Relaxed structures: RbYOTe

Biaxial strain was applied to RbYOTe in the (001) plane. Positive strain is tensile. Indices refer to the conventional cell of the ordered crystal (Pmm2). The atoms and the rest of the lattice relaxed, so that the only stress is the imposed one.

RbYOTe (Pmm2), -0.75% biaxial strain in the (001) plane, relaxed in PBEsol (VASP):
{"group": "Pmm2", "cell": {"a": 3.851, "b": 5.294, "c": 6.369}, "sites": [["O", "1c", 0.5, 0, 0.1924], ["Rb", "1d", 0.5, 0.5, 0.3832], ["Te", "1b", 0, 0.5, 0.8468], ["Y", "1a", 0, 0, 0.0477]]}

RbYOTe (Pmm2), -1.5% biaxial strain in the (001) plane, relaxed in PBEsol (VASP):
{"group": "Pmm2", "cell": {"a": 3.822, "b": 5.254, "c": 6.441}, "sites": [["O", "1c", 0.5, 0, 0.1934], ["Rb", "1d", 0.5, 0.5, 0.3851], ["Te", "1b", 0, 0.5, 0.8444], ["Y", "1a", 0, 0, 0.0472]]}

RbYOTe (Pmm2), -2.25% biaxial strain in the (001) plane, relaxed in PBEsol (VASP):
{"group": "Pmm2", "cell": {"a": 3.793, "b": 5.214, "c": 6.52}, "sites": [["O", "1c", 0.5, 0, 0.1943], ["Rb", "1d", 0.5, 0.5, 0.3874], ["Te", "1b", 0, 0.5, 0.8419], ["Y", "1a", 0, 0, 0.0466]]}

RbYOTe (Pmm2), -2.25% biaxial strain in the (001) plane, other dimensions held, relaxed in PBEsol (VASP):
{"group": "Pmm2", "cell": {"a": 3.793, "b": 5.214, "c": 6.303}, "sites": [["O", "1c", 0.5, 0, 0.1984], ["Rb", "1d", 0.5, 0.5, 0.3826], ["Te", "1b", 0, 0.5, 0.8416], ["Y", "1a", 0, 0, 0.0475]]}
